Relaxed structures: amorphous SiO2/HfO2 with an oxide layer of 50% Nd and 50% Sm

Each slab has the added oxide between SiO2 below and HfO2 above. Learned potentials melted, quenched and relaxed it. DFT then relaxed only its middle, for up to 12 steps.

A slab (Hf24Nd4O108Si24Sm4), relaxed in r2SCAN:
164
Lattice="10.5 0 0 0 10.5 0 0 0 30" pbc="T T F"
O 4.816 9.271 5.485
O 5.303 1.534 5.611
O 2.946 6.941 5.708
O 7.318 10.379 5.696
O 1.127 8.597 5.799
O 5.71 4.229 5.912
Si 5.718 0.02 6.058
O 1.994 0.681 6.128
O 5.503 6.865 6.193
Si 4.252 7.87 6.2
O 0.053 6.23 6.275
O 7.854 5.862 6.41
Si 1.434 7.113 6.394
O 9.991 10.393 6.402
Si 5.011 2.874 6.493
O 3.381 3.003 6.459
O 0.699 2.908 6.568
Si 1.025 9.971 6.627
Si 8.499 0.38 6.708
O 8.59 2.023 6.685
Si 6.28 5.552 6.699
Si 2.096 2.129 6.884
Si 9.253 5.872 7.243
Si 9.8 2.844 7.415
O 5.594 0.103 7.681
O 3.852 8.416 7.667
O 9.397 4.352 7.782
O 5.571 2.79 8.037
O 1.685 7.072 8.013
O 1.512 9.627 8.157
O 8.112 10.235 8.151
O 6.005 5.307 8.3
O 2.183 1.842 8.489
O 9.069 6.907 8.506
Si 2.499 8.381 8.549
O 10.091 1.973 8.752
Si 6.66 10.375 8.863
Si 5.738 3.947 9.176
O 6.77 8.638 9.216
Si 0.992 2.091 9.581
Si 8.051 7.671 9.567
O 7.163 3.776 9.956
O 2.984 8.241 10.047
O 6.374 0.456 10.339
O 4.622 4.197 10.327
O 0.895 3.534 10.371
O 9.118 8.567 10.417
O 7.497 6.446 10.498
O 1.096 0.923 10.668
Si 7.608 4.928 11.03
O 9.1 4.593 11.505
Si 3.707 8.001 11.472
O 4.237 6.465 11.64
Si 0.048 3.892 11.746
O 4.917 9.082 11.687
Si 4.766 4.928 11.821
Si 6.125 10.196 11.818
Si 9.059 8.982 11.966
Si 0.5 0.983 12.18
O 6.417 4.827 12.184
O 7.491 9.416 12.323
O 9.934 10.295 12.306
O 10.229 2.422 12.413
O 2.546 8.382 12.518
O 0.893 4.759 12.796
O 5.605 0.743 12.906
O 4.102 4.123 13.03
O 9.546 7.812 12.963
O 1.707 1.013 13.215
Sm 1.293 6.903 13.673
Sm 3.457 10.18 13.887
Sm 5.675 2.836 14.177
Nd 1.715 3.024 14.583
O 3.887 7.905 14.755
O 3.853 1.906 14.901
Nd 8.534 8.466 15.025
O 0.38 7.885 15.426
O 9.268 0.034 15.544
O 1.746 5.479 15.506
O 6.449 7.959 15.604
O 10.189 2.679 15.687
Si 4.959 8.476 15.833
O 4.842 10.109 15.836
O 2.166 10.443 15.758
O 5.671 4.163 15.931
Si 9.153 1.518 16.195
O 7.636 2.119 16.239
Nd 4.001 5.628 16.596
Hf 3.586 1.009 16.811
O 2.152 2.529 16.814
Hf 0.446 6.375 16.904
O 9.023 7.296 17.004
Sm 0.681 9.634 17.145
O 4.398 7.854 17.26
O 9.909 1.219 17.676
Hf 6.655 3.359 17.662
O 4.701 2.37 17.87
Hf 0.526 2.924 18.003
O 10.458 4.799 18.032
O 1.347 7.625 18.049
O 7.966 4.629 18.218
O 2.59 5.012 18.303
O 2.774 10.31 18.442
O 5.288 4.805 18.604
O 5.661 10.265 18.666
Hf 8.316 7.85 18.785
O 9.184 9.586 18.802
Hf 4.436 8.807 19.058
Hf 3.675 3.552 19.247
O 7.112 2.107 19.316
O 1.892 2.437 19.394
O 6.376 7.606 19.357
O 9.712 2.685 19.685
O 9.537 6.731 19.718
Hf 9.123 4.692 19.93
Hf 9.164 0.743 20.053
Nd 1.745 6.384 20.121
Hf 5.848 0.929 20.245
O 3.95 7.237 20.154
Hf 5.592 5.962 20.318
Hf 2.409 0.751 20.353
O 4.101 1.993 20.502
O 0.503 0.014 20.614
O 0.465 4.726 20.839
O 3.952 4.755 20.818
O 7.314 4.908 20.811
O 3.976 9.949 20.773
O 7.499 10.335 20.813
O 2.199 0.833 22.436
O 5.695 0.83 22.438
O 9.2 0.829 22.442
O 2.201 6.083 22.444
O 5.697 6.079 22.447
O 9.196 6.079 22.446
O 2.194 3.556 22.639
O 5.695 3.555 22.638
O 9.2 3.552 22.637
O 2.195 8.807 22.641
O 5.698 8.802 22.637
O 9.197 8.803 22.633
Hf 0.447 4.668 22.931
Hf 3.946 4.67 22.931
Hf 7.449 4.669 22.929
Hf 0.446 9.919 22.923
Hf 3.948 9.917 22.924
Hf 7.446 9.918 22.923
Hf 2.196 2.08 24.023
Hf 5.695 2.082 24.021
Hf 9.197 2.083 24.024
Hf 2.196 7.333 24.028
Hf 5.698 7.331 24.028
Hf 9.197 7.335 24.026
O 0.454 0.787 24.396
O 3.948 0.787 24.396
O 7.44 0.79 24.393
O 7.448 3.229 24.449
O 0.453 6.04 24.4
O 3.947 6.036 24.406
O 7.449 6.039 24.402
O 3.948 8.477 24.449
O 7.448 8.48 24.449
O 0.445 3.227 24.456
O 3.943 3.227 24.452
O 0.442 8.48 24.45

A slab (Hf24Nd4O108Si24Sm4), relaxed in r2SCAN:
164
Lattice="10.5 0 0 0 10.5 0 0 0 29" pbc="T T F"
O 3.835 1.949 5.056
O 5.42 7.312 5.055
O 4.566 9.791 5.138
O 7.179 9.641 5.216
O 4.214 4.76 5.303
O 2.009 0.063 5.49
O 0.617 8.298 5.547
O 9.753 10.49 5.548
O 2.869 7.014 5.594
Si 5.799 8.831 5.621
Si 3.579 0.453 5.699
O 0.619 5.64 5.682
Si 4.319 6.324 5.798
O 7.817 1.751 5.905
Si 3.627 3.347 5.902
Si 8.202 0.136 6.028
Si 0.658 9.84 6.044
O 2.006 3.444 6.08
Si 1.352 7.005 6.142
O 9.778 3.491 6.19
Si 0.667 4.243 6.512
Si 8.435 2.931 6.89
O 5.976 8.555 7.214
O 3.978 0.544 7.277
O 4.425 3.103 7.298
O 7.401 4.099 7.413
O 4.625 6.351 7.401
O 8.092 10.269 7.623
O 0.725 9.852 7.653
O 1.272 7.04 7.776
Si 4.677 1.736 8.136
O 0.771 4.534 8.111
Si 5.634 7.336 8.227
O 8.822 2.155 8.257
O 6.238 1.427 8.46
Si 7.788 0.97 8.671
O 6.863 6.361 8.677
Si 7.159 4.764 8.913
Si 0.933 5.936 8.939
O 2.531 8.684 9.225
Si 1.229 9.672 9.152
O 10.038 6.506 9.54
O 3.923 1.851 9.56
O 5.072 8.037 9.594
O 5.8 4.29 9.694
O 1.654 0.583 9.8
O 8.387 4.406 9.853
O 0.069 9.034 10.038
O 8.012 0.57 10.203
O 2.015 5.792 10.16
Si 3.702 8.624 10.307
Si 9.753 7.742 10.532
Si 3.025 0.996 10.584
O 8.197 8.274 10.57
O 3.805 10.092 10.956
Si 5.645 4.191 11.347
Si 7.894 9.781 11.293
Nd 8.409 2.803 11.397
O 3.57 7.483 11.477
O 4.164 4.921 11.59
Si 2.874 5.928 11.567
O 6.015 2.741 11.828
O 6.441 9.54 11.837
O 2.651 1.817 11.908
O 10.202 7.296 11.998
Sm 6.11 7.381 11.994
O 6.749 5.182 12.137
O 9.042 10.164 12.287
O 10.471 2.425 12.369
Si 1.4 1.988 12.993
O 2.132 5.854 12.961
Si 9.636 7.029 13.491
O 8.114 7.702 13.488
O 1.101 0.532 13.671
O 8.055 2.68 13.744
O 9.458 5.442 13.781
Sm 9.287 0.812 14.095
O 1.976 3.044 14.098
O 5.693 7.805 14.206
Hf 7.75 4.416 14.446
O 0.154 7.57 14.606
Si 7.17 8.309 14.749
O 5.812 4.414 14.932
Nd 4.06 2.55 15.003
Sm 1.419 5.448 15.009
O 7.537 9.825 15.09
Nd 1.422 9.487 15.351
O 3.146 0.558 15.87
Sm 4.955 6.204 15.874
O 7.433 7.217 15.949
O 10.045 0.156 16.047
O 3.251 4.418 15.977
O 2.749 7.318 16.032
O 8.579 4.113 16.163
Nd 8.187 0.247 17.422
O 4.296 2.355 17.512
O 1.352 5.416 17.647
O 1.536 9.39 17.749
O 1.719 2.275 17.834
O 7.098 2.334 17.844
O 6.511 5.668 17.785
O 6.619 9.098 17.8
O 4.017 9.216 17.843
Hf 3.062 0.603 17.852
Hf 2.981 3.983 18.002
O 3.937 5.882 17.961
Hf 7.773 7.442 17.986
Hf 8.006 4.151 18.066
Hf 2.816 7.63 18.075
O 9.287 8.697 18.295
O 9.071 5.987 18.523
O 9.717 3.659 19.05
O 9.756 0.666 19.103
Hf 5.672 2.23 19.3
Hf 0.326 5.52 19.306
Hf 0.305 9.427 19.332
O 4.388 0.628 19.422
Hf 0.504 2.167 19.411
Hf 5.425 9.32 19.391
O 4.376 3.936 19.52
Hf 5.337 5.776 19.476
O 1.308 7.443 19.633
O 4.24 7.556 19.706
O 1.722 0.463 19.838
O 6.841 0.463 19.845
O 1.685 3.998 19.846
O 6.841 7.418 19.823
O 6.894 4.04 19.862
O 0.475 2.223 21.495
O 5.72 2.239 21.494
O 0.478 5.726 21.497
O 5.723 5.729 21.494
O 0.471 9.232 21.49
O 5.722 9.226 21.487
O 2.999 2.233 21.694
O 8.248 2.232 21.689
O 3.002 5.73 21.69
O 8.254 5.727 21.683
O 2.999 9.231 21.682
O 8.245 9.228 21.693
Hf 1.883 0.48 21.976
Hf 7.136 0.481 21.976
Hf 1.886 3.981 21.981
Hf 7.133 3.981 21.979
Hf 1.886 7.481 21.974
Hf 7.135 7.476 21.975
Hf 4.47 2.232 23.08
Hf 9.72 2.228 23.077
Hf 4.471 5.731 23.079
Hf 9.719 5.727 23.077
Hf 4.47 9.23 23.07
Hf 9.722 9.227 23.075
O 0.513 0.476 23.449
O 5.762 0.482 23.442
O 0.513 7.483 23.443
O 5.763 7.481 23.446
O 3.322 0.479 23.501
O 8.573 0.481 23.503
O 0.513 3.976 23.451
O 3.322 3.984 23.511
O 5.764 3.984 23.454
O 8.572 3.981 23.505
O 3.323 7.484 23.5
O 8.573 7.474 23.503

A slab (Hf24Nd4O108Si24Sm4), relaxed in r2SCAN:
164
Lattice="10.5 0 0 0 10.5 0 0 0 29" pbc="T T F"
O 3.696 0.195 5.066
O 1.957 2.213 5.104
O 0.95 10.071 5.153
O 6.264 9.827 5.266
O 7.103 7.134 5.44
O 8.821 9.131 5.449
Si 2.177 0.62 5.526
O 6.562 4.452 5.534
O 9.173 5.46 5.53
O 1.336 4.87 5.62
O 0.394 7.495 5.781
Si 5.102 0.3 5.923
O 3.919 3.954 5.879
Si 7.304 8.705 5.894
Si 10.387 9.056 5.937
O 5.554 1.892 6.042
Si 2.313 3.588 5.97
Si 7.601 5.665 5.977
Si 0.138 5.901 6.131
Si 5.445 3.518 6.337
O 2.238 0.575 7.135
O 4.855 10.169 7.407
O 2.057 3.175 7.518
O 6.982 8.707 7.508
O 10.259 9.547 7.48
O 7.612 5.646 7.599
O 0.058 5.784 7.745
O 5.776 3.847 7.927
Si 1.889 1.726 8.202
O 4.657 7.613 8.312
Si 5.565 8.991 8.273
O 0.335 1.472 8.598
Si 6.919 4.729 8.73
Si 10.296 10.442 8.808
O 2.655 5.928 8.984
Si 0.954 5.642 9.133
Si 3.541 7.245 9.394
O 7.939 3.692 9.457
O 8.965 0.432 9.664
O 2.653 1.659 9.65
O 2.511 8.442 9.661
O 6.045 5.463 9.841
O 5.871 9.258 9.843
O 0.796 4.316 9.969
O 0.455 9.614 10.011
O 0.42 6.908 10.053
Si 1.148 8.27 10.516
Sm 4.25 4.396 10.839
O 4.377 7.241 10.792
Si 7.498 3.371 11.011
Si 9.431 0.981 11.138
Si 5.613 8.268 11.115
Si 2.164 1.514 11.226
O 5.98 2.958 11.222
O 0.521 1.419 11.394
O 8.608 2.297 11.581
O 6.885 7.398 11.605
O 7.875 4.775 11.836
O 2.935 0.222 11.856
O 2.604 5.614 11.967
O 2.619 2.807 12.075
O 1.203 8.253 12.124
O 9.102 10.259 12.155
Nd 0.778 4.513 12.277
Si 6.792 5.905 12.284
O 5.145 9.211 12.344
O 5.282 5.46 12.532
Si 3.95 10.102 12.979
O 9.162 7.883 13.405
Si 9.275 9.482 13.53
Si 1.468 8.516 13.709
O 3.014 9.026 13.813
O 7.268 6.172 13.872
O 4.564 0.648 14.013
Sm 3.517 6.163 13.972
O 0.368 9.713 14.089
O 1.953 4.484 14.334
O 9.756 5.429 14.271
Si 8.744 6.669 14.403
O 1.407 7.268 14.697
O 8.393 10.116 14.696
Nd 3.3 2.628 14.764
O 4.576 4.471 14.939
Nd 6.42 0.503 15.731
Sm 10.127 0.676 15.923
Sm 6.267 5.375 15.888
O 8.393 7.088 15.925
Nd 0.718 5.117 16.036
O 4.822 7.087 16.015
O 1.212 2.306 16.074
O 8.288 1.919 16.164
O 4.937 2.108 16.235
O 6.542 9.126 17.485
O 2.369 6.23 17.598
O 10.15 9.145 17.582
O 10.031 3.84 17.749
O 6.58 3.862 17.717
O 3.031 3.714 17.77
O 3.031 8.844 17.846
O 6.637 6.542 17.919
O 10.101 6.552 17.876
Hf 4.876 7.854 17.856
O 3.019 1.186 17.99
O 6.553 1.267 18.012
O 10.075 1.303 18.038
Hf 8.36 7.763 17.954
Hf 8.274 2.562 18.127
Hf 1.373 2.508 18.194
Hf 4.735 2.513 18.167
Hf 1.272 7.847 18.231
Hf 2.985 5.183 19.28
Hf 6.529 5.147 19.401
Hf 10.011 5.158 19.411
O 8.312 9.239 19.42
Hf 3.095 10.317 19.422
Hf 6.567 10.362 19.416
Hf 10.05 10.384 19.449
O 4.886 9.269 19.504
O 1.269 4.042 19.6
O 8.272 4.044 19.622
O 4.793 4.066 19.571
O 4.634 6.588 19.561
O 1.27 9.268 19.682
O 8.344 6.596 19.775
O 1.283 1.283 19.88
O 4.786 1.274 19.869
O 8.312 1.289 19.851
O 1.291 6.601 19.878
O 3.029 0.165 21.505
O 6.533 0.165 21.505
O 10.032 0.165 21.506
O 3.036 5.416 21.505
O 6.538 5.415 21.502
O 10.033 5.414 21.504
O 3.037 2.692 21.705
O 6.539 2.694 21.702
O 10.036 2.693 21.703
O 3.036 7.944 21.7
O 6.535 7.943 21.697
O 10.036 7.942 21.7
Hf 1.285 1.581 21.991
Hf 4.788 1.583 21.99
Hf 8.286 1.58 21.991
Hf 1.286 6.832 21.987
Hf 4.785 6.831 21.985
Hf 8.286 6.831 21.984
Hf 3.037 4.167 23.092
Hf 6.539 4.17 23.09
Hf 10.036 4.167 23.091
Hf 3.035 9.418 23.09
Hf 6.534 9.415 23.089
Hf 10.034 9.417 23.09
O 1.283 0.212 23.464
O 4.783 0.213 23.462
O 8.284 0.214 23.466
O 1.286 3.021 23.519
O 4.79 3.023 23.516
O 8.287 3.024 23.516
O 1.287 5.462 23.46
O 4.788 5.463 23.459
O 8.286 5.466 23.462
O 1.285 8.272 23.512
O 4.786 8.271 23.513
O 8.283 8.272 23.509

A slab (Hf24Nd4O108Si24Sm4), relaxed in r2SCAN:
164
Lattice="10.5 0 0 0 10.5 0 0 0 29" pbc="T T F"
O 8.274 3.358 5.032
O 6.327 1.685 5.113
O 5.627 4.313 5.347
O 10.084 5.055 5.441
O 4.597 10.316 5.473
O 1.891 0.118 5.572
Si 6.782 3.162 5.604
O 0.167 2.249 5.746
Si 9.652 3.538 5.888
O 1.067 7.062 5.894
O 9.02 7.674 5.913
O 9.786 10.264 5.873
Si 5.993 0.391 6.041
O 7.184 9.766 5.975
O 3.271 8.268 6.113
O 3.303 5.57 6.188
Si 3.222 9.884 6.193
Si 0.534 0.724 6.275
Si 10.114 6.482 6.251
Si 8.67 9.215 6.404
Si 4.653 4.762 6.613
Si 2.508 6.942 6.605
O 6.888 3.154 7.232
O 4.352 3.371 7.449
O 9.363 3.619 7.471
O 5.704 0.952 7.565
O 5.41 5.811 7.579
O 3.261 10.345 7.745
O 9.987 6.098 7.843
O 0.81 0.624 7.905
Si 5.638 2.513 8.038
O 8.748 9.251 8.025
O 2.224 7.022 8.198
Si 9.175 4.836 8.51
O 6.569 7.898 8.523
Si 2.168 0.381 8.795
O 7.698 5.417 8.774
Si 6.348 6.304 8.779
Si 7.75 8.794 9.197
O 5.837 2.982 9.562
Si 1.969 7.831 9.637
O 2.047 9.508 9.74
O 2.276 1.684 9.765
O 0.409 7.53 9.804
O 7.095 10.12 9.765
O 9.762 4.293 9.868
O 5.588 5.7 10.123
O 8.441 7.869 10.345
O 3.606 3.895 10.476
Si 5.212 4.142 10.542
Si 2.481 2.849 10.962
O 2.705 7.283 10.999
Si 9.895 7.596 11.02
Si 7.003 0.368 11.184
O 8.206 1.494 11.189
O 5.553 0.945 11.444
O 1.219 3.826 11.35
Si 10.226 4.474 11.375
O 9.893 6.071 11.752
O 5.703 3.924 12.06
O 10.27 8.66 12.158
O 2.831 1.943 12.258
O 7.362 9.755 12.321
O 9.337 3.604 12.393
Sm 1.391 0.055 12.618
Si 8.777 2.076 12.596
Si 2.75 7.322 12.674
O 9.929 1.112 13.223
O 2.949 8.874 13.162
Nd 5.076 1.946 13.308
O 3.718 6.218 13.387
O 1.359 6.849 13.46
O 7.581 2.111 13.697
Nd 6.072 5.509 13.719
O 6.389 7.704 13.727
Si 6.819 9.233 13.768
Sm 9.538 7.41 14.064
O 5.659 10.238 14.325
O 8.345 5.596 14.562
O 1.982 0.507 14.679
O 8.187 9.239 14.734
O 5.361 3.813 15.064
O 1.707 4.094 15.115
Hf 2.179 6.04 15.189
Sm 8.601 0.867 15.352
Nd 3.715 9.581 15.462
O 0.314 6.699 15.769
O 3.99 1.817 15.874
Hf 1.878 2.165 15.918
O 10.322 2.214 15.932
Sm 9.76 4.524 15.926
O 3.477 7.38 15.879
Si 5.285 2.737 16.249
O 6.618 1.757 16.268
O 1.553 0.813 17.484
O 1.979 5.958 17.518
O 5.065 8.857 17.548
O 9.057 5.947 17.591
O 9.12 8.61 17.633
O 8.802 0.815 17.744
O 1.476 3.361 17.657
O 5.158 5.998 17.661
Nd 7.084 7.292 17.737
O 5.445 3.265 17.773
O 8.819 3.386 17.809
O 1.871 8.594 17.77
Hf 3.575 7.244 18.026
Hf 0.201 7.272 18.008
Hf 0.011 1.98 18.218
Hf 7.213 2.117 18.246
O 3.65 0.509 19.154
Hf 1.904 10.029 19.219
O 6.857 0.524 19.299
Hf 1.922 4.568 19.266
Hf 5.206 4.708 19.318
Hf 8.87 9.783 19.261
Hf 5.186 9.854 19.344
Hf 8.87 4.793 19.36
O 7.091 5.749 19.406
O 0.199 5.833 19.47
O 0.086 0.518 19.591
O 3.521 5.885 19.566
O 0.052 8.498 19.726
O 7.141 8.549 19.669
O 0.044 3.293 19.794
O 7.108 3.306 19.816
O 3.577 3.409 19.774
O 3.591 8.5 19.757
O 1.832 4.451 21.421
O 5.333 4.455 21.423
O 8.825 4.455 21.423
O 1.832 9.7 21.416
O 5.333 9.703 21.418
O 8.823 9.704 21.418
O 1.835 1.924 21.612
O 5.337 1.927 21.618
O 8.835 1.928 21.616
O 1.834 7.174 21.614
O 5.335 7.176 21.618
O 8.833 7.177 21.616
Hf 0.085 3.04 21.904
Hf 3.585 3.04 21.903
Hf 7.085 3.045 21.907
Hf 0.085 8.288 21.9
Hf 3.586 8.289 21.901
Hf 7.084 8.294 21.904
Hf 1.835 0.452 22.999
Hf 5.336 0.454 23.003
Hf 8.834 0.455 23.002
Hf 1.835 5.703 23.004
Hf 5.335 5.704 23.008
Hf 8.833 5.705 23.007
O 0.086 1.6 23.429
O 3.584 1.599 23.429
O 7.086 1.601 23.43
O 0.083 4.409 23.375
O 3.585 4.409 23.377
O 7.082 4.411 23.385
O 0.085 6.851 23.429
O 3.584 6.851 23.431
O 7.086 6.853 23.432
O 0.082 9.659 23.369
O 3.584 9.658 23.372
O 7.083 9.66 23.38

A slab (Hf24Nd4O108Si24Sm4), relaxed in r2SCAN:
164
Lattice="10.5 0 0 0 10.5 0 0 0 30" pbc="T T F"
O 10.432 10.447 5.413
O 2.629 0.649 5.514
O 0.204 5.222 5.511
O 7.85 9.579 5.536
O 2.8 4.302 5.631
O 0.784 2.546 5.692
O 5.471 4.987 5.743
O 8.093 5.905 5.702
O 6.049 7.687 5.896
O 9.876 7.841 5.865
O 5.212 10.276 5.91
Si 1.084 0.961 5.995
Si 1.238 4.073 6.092
Si 9.383 9.387 6.106
O 4.524 2.376 6.226
Si 6.55 6.152 6.209
Si 9.622 6.257 6.212
Si 4.257 4.004 6.326
Si 6.425 9.243 6.294
Si 4.026 0.804 6.383
O 1.032 0.646 7.582
O 1.184 4.244 7.704
O 9.28 9.691 7.712
O 6.723 6.075 7.804
O 9.85 6.064 7.83
O 3.598 0.367 7.916
O 4.113 4.438 7.883
O 6.734 9.429 7.896
Si 2.177 0.593 8.705
Si 0.467 5.274 8.724
Si 8.024 10.09 8.66
O 7.815 1.216 8.75
O 5.628 2.714 9.03
O 1.341 6.658 9.216
O 1.857 9.531 9.231
Si 4.623 3.916 9.305
Si 6.366 6.31 9.411
O 1.904 1.701 9.821
Si 6.787 1.898 9.835
O 5.356 7.509 9.895
O 0.129 4.417 10.044
O 5.561 5.036 10.026
Si 1.566 8.121 9.952
O 8.271 9.29 10.012
O 7.749 6.304 10.294
O 3.55 3.586 10.399
O 6.201 0.547 10.556
O 2.843 7.947 10.943
O 0.191 8.381 10.863
O 7.468 2.755 11.009
O 3.713 0.59 11.15
Si 9.226 8.978 11.231
Si 4.444 7.763 11.272
Si 2.452 1.554 11.355
Si 5.149 0.172 11.706
Si 0.282 4.551 11.665
Si 8.256 6.365 11.836
O 9.788 5.82 12.012
O 5.093 9.097 11.954
O 1.286 0.673 12.078
O 9.322 10.398 12.063
O 1.711 5.082 12.228
O 8.469 7.949 12.213
Nd 4.186 4.461 12.364
O 4.445 6.638 12.394
O 2.721 2.61 12.526
O 10.243 3.274 12.512
Sm 8.321 2.097 12.91
Si 0.174 0.042 13.005
O 5.561 1.073 13.009
O 7.36 5.769 13.017
Sm 1.086 6.879 13.603
O 0.638 9.156 13.608
O 10.186 1.04 14.187
Nd 1.428 2.696 14.34
Si 5.414 1.831 14.477
O 4.496 3.199 14.502
O 6.921 2.474 14.652
Hf 7.541 6.808 14.819
O 6.821 8.757 14.778
O 9.719 7.036 14.93
O 0.97 4.832 15.015
O 2.083 7.671 15.421
O 2.207 0.846 15.531
O 5.746 6.181 15.461
O 4.96 0.801 15.628
Sm 0.911 9.605 15.838
O 8.321 5.092 15.883
Sm 6.199 4.147 16.312
Hf 10.244 5.605 16.317
Si 6.927 9.179 16.317
O 7.771 0.002 16.688
Nd 3.849 7.265 16.788
O 7.783 7.828 16.815
Hf 3.541 0.824 17.079
O 5.607 9.094 17.316
O 2.572 9.51 17.493
O 4.642 2.631 17.661
O 4.612 5.256 17.716
O 1.977 5.536 17.722
O 2.133 2.269 17.776
O 10.428 0.624 17.901
O 10.331 7.102 17.872
O 10.146 4.21 17.971
O 7.208 2.551 18.085
Hf 3.138 3.972 18.287
O 7.117 5.524 18.272
Hf 8.451 0.641 18.425
Hf 8.372 7.325 18.649
O 4.446 0.486 19.102
Hf 8.353 4.005 19.07
O 8.927 9.246 19.081
O 4.46 7.476 19.183
Nd 0.813 9.143 19.18
Hf 0.715 2.055 19.259
Hf 0.666 5.674 19.38
Hf 5.357 9.227 19.431
Hf 5.638 2.3 19.52
O 9.238 2.206 19.632
Hf 5.529 5.721 19.578
O 9.182 5.816 19.767
O 6.905 0.475 19.898
O 1.658 3.861 19.878
O 4.33 3.949 19.921
O 1.677 7.257 19.991
O 1.636 0.533 20.071
O 6.921 7.557 20.066
O 6.822 3.883 20.327
O 5.542 9.303 21.456
O 0.503 5.572 21.62
O 5.577 5.975 21.613
O 0.459 2.14 21.697
O 0.416 9.078 21.674
O 2.932 9.146 21.744
O 5.744 2.18 21.801
O 3.01 5.684 21.803
O 2.949 2.028 21.889
Hf 6.936 0.341 22.037
Hf 2.109 3.891 22.031
Hf 1.903 7.346 22.049
Hf 1.821 0.342 22.113
O 8.204 5.384 22.093
Hf 7.146 7.211 22.22
O 8.18 9.236 22.264
O 8.255 1.752 22.689
Hf 7.057 3.689 23.179
Hf 4.42 9.119 23.158
Hf 9.783 5.57 23.277
Hf 4.539 5.819 23.312
Hf 9.842 8.911 23.315
Hf 4.471 1.932 23.411
Hf 10.016 2.232 23.41
O 3.696 3.896 23.481
O 5.715 0.155 23.607
O 0.78 3.895 23.556
O 0.589 7.322 23.619
O 3.276 7.436 23.648
O 5.768 7.648 23.594
O 3.165 0.279 23.72
O 8.649 7.262 23.738
O 0.188 0.307 23.763
O 8.867 3.842 24.119
O 6.228 5.175 24.098
O 5.997 2.623 24.419

A slab (Hf24Nd4O108Si24Sm4), relaxed in r2SCAN:
164
Lattice="10.5 0 0 0 10.5 0 0 0 29" pbc="T T F"
O 8.019 7.15 5.073
O 6.321 9.27 5.178
O 5.318 6.712 5.325
O 8.17 0.663 5.528
O 4.869 4.063 5.466
O 5.598 1.404 5.7
O 0.346 6.641 5.72
Si 6.573 7.713 5.651
O 3.066 2.214 5.878
Si 6.651 0.181 5.965
O 2.818 5.676 5.971
O 0.367 1.914 6.116
Si 4.449 5.534 6.065
Si 9.285 6.987 6.111
Si 4.62 2.615 6.198
O 8.524 3.012 6.297
Si 9.27 1.555 6.393
O 1.88 10.378 6.443
Si 1.857 1.486 6.675
Si 1.638 6.504 6.722
O 9.398 8.479 6.764
O 8.886 5.684 6.994
O 2.342 7.92 7.042
O 6.735 7.722 7.271
Si 8.494 4.187 7.41
O 6.513 10.289 7.563
O 9.37 0.597 7.716
O 4.791 5.529 7.661
Si 1.972 9.331 7.677
O 4.869 2.918 7.799
Si 9.541 9.507 8.02
O 7.057 4.287 8.11
O 1.124 5.967 8.188
O 2.27 1.735 8.263
O 9.59 3.572 8.438
Si 6.81 8.898 8.381
Si 5.484 4.293 8.455
O 0.569 9.319 8.513
O 3.149 9.835 8.669
O 8.343 8.977 8.99
Si 3.012 0.782 9.416
O 5.877 8.788 9.685
Si 1.338 5.99 9.801
O 4.549 0.782 9.976
O 5.29 4.529 10.025
Si 9.707 3.693 10.078
O 2.869 5.641 10.175
O 0.497 4.728 10.438
O 0.906 7.422 10.42
O 2.015 0.961 10.645
O 10.191 2.262 10.717
O 8.444 4.439 10.698
Si 5.062 9.876 10.726
Si 4.074 5.031 11.066
Nd 7.074 6.191 11.124
O 10.469 10.006 11.24
Si 0.603 1.034 11.442
O 3.905 9.031 11.388
Si 0.255 8.418 11.577
O 3.58 3.675 11.816
O 6.175 10.365 11.825
O 4.863 6.158 11.865
O 9.31 7.655 11.87
O 0.893 1.562 12.92
Nd 1.051 4.002 12.873
O 1.187 8.352 12.884
O 4.399 1.358 13.012
Si 4.178 2.949 13.226
O 7.315 6.761 13.186
Sm 3.559 7.775 13.184
Si 5.636 0.323 13.32
Si 8.839 7.173 13.414
O 2.35 5.804 13.505
O 5.543 3.66 13.659
O 8.747 3.405 13.84
O 9.732 5.844 13.769
O 5.184 9.442 14.059
O 6.792 1.081 14.189
O 2.885 3.157 14.186
O 9.223 8.341 14.432
Si 9.339 4.571 14.799
Hf 6.983 3.091 15.032
Hf 0.842 8.556 14.953
O 2.755 8.976 15.023
O 0.371 4.104 15.174
Sm 1.898 1.335 15.48
O 0.209 10.289 15.534
Sm 2.533 5.082 15.643
Nd 8.319 10.285 15.581
O 3.965 0.634 15.834
O 8.069 4.88 15.763
O 4.106 7.101 16.132
O 6.729 8.698 16.086
Hf 4.745 9.227 16.11
O 0.81 7.081 16.253
O 8.179 2.026 16.39
O 5.6 3.024 16.447
O 2.672 3.058 16.873
Hf 4.35 1.883 17.41
Sm 7.207 6.998 17.478
O 5.707 0.301 17.66
O 5.577 5.502 17.846
O 9.06 10.471 17.783
O 2.274 5.519 17.927
O 2.334 0.819 17.99
O 9.317 6.197 18.055
Hf 3.947 6.736 18.168
O 5.189 8.309 18.247
Hf 8.564 1.883 18.295
Hf 0.754 6.876 18.251
O 2.513 8.195 18.411
O 10.092 3.124 18.685
O 7.465 3.383 19.065
O 4.319 2.975 19.195
Nd 1.991 3.547 19.212
O 0.281 8.482 19.328
O 7.551 8.538 19.257
Hf 5.889 9.838 19.392
Hf 2.075 9.968 19.368
Hf 5.708 4.404 19.497
Hf 9.097 4.779 19.46
Hf 9.19 9.581 19.555
O 7.564 0.636 19.877
O 0.476 5.544 19.914
O 3.992 0.051 19.956
O 0.376 0.504 19.985
O 7.373 5.749 19.965
O 4.109 5.752 19.968
O 2.217 4.504 21.598
O 5.712 4.506 21.601
O 9.222 4.508 21.6
O 2.212 9.755 21.593
O 5.722 9.756 21.594
O 9.217 9.758 21.593
O 2.221 1.783 21.781
O 5.715 1.784 21.786
O 9.218 1.783 21.787
O 2.218 7.03 21.791
O 5.717 7.032 21.788
O 9.216 7.032 21.789
Hf 0.469 0.664 22.073
Hf 3.967 0.666 22.072
Hf 7.467 0.667 22.075
Hf 0.467 5.913 22.083
Hf 3.967 5.913 22.083
Hf 7.466 5.916 22.08
Hf 2.22 3.248 23.179
Hf 5.716 3.249 23.181
Hf 9.22 3.249 23.18
Hf 2.217 8.499 23.178
Hf 5.718 8.501 23.177
Hf 9.217 8.503 23.178
O 0.466 9.793 23.548
O 3.965 9.79 23.54
O 7.469 9.795 23.549
O 0.471 2.099 23.6
O 3.967 2.096 23.606
O 7.467 2.102 23.602
O 0.472 4.542 23.557
O 3.963 4.539 23.557
O 7.467 4.542 23.551
O 3.969 7.35 23.609
O 0.465 7.352 23.606
O 7.466 7.353 23.606
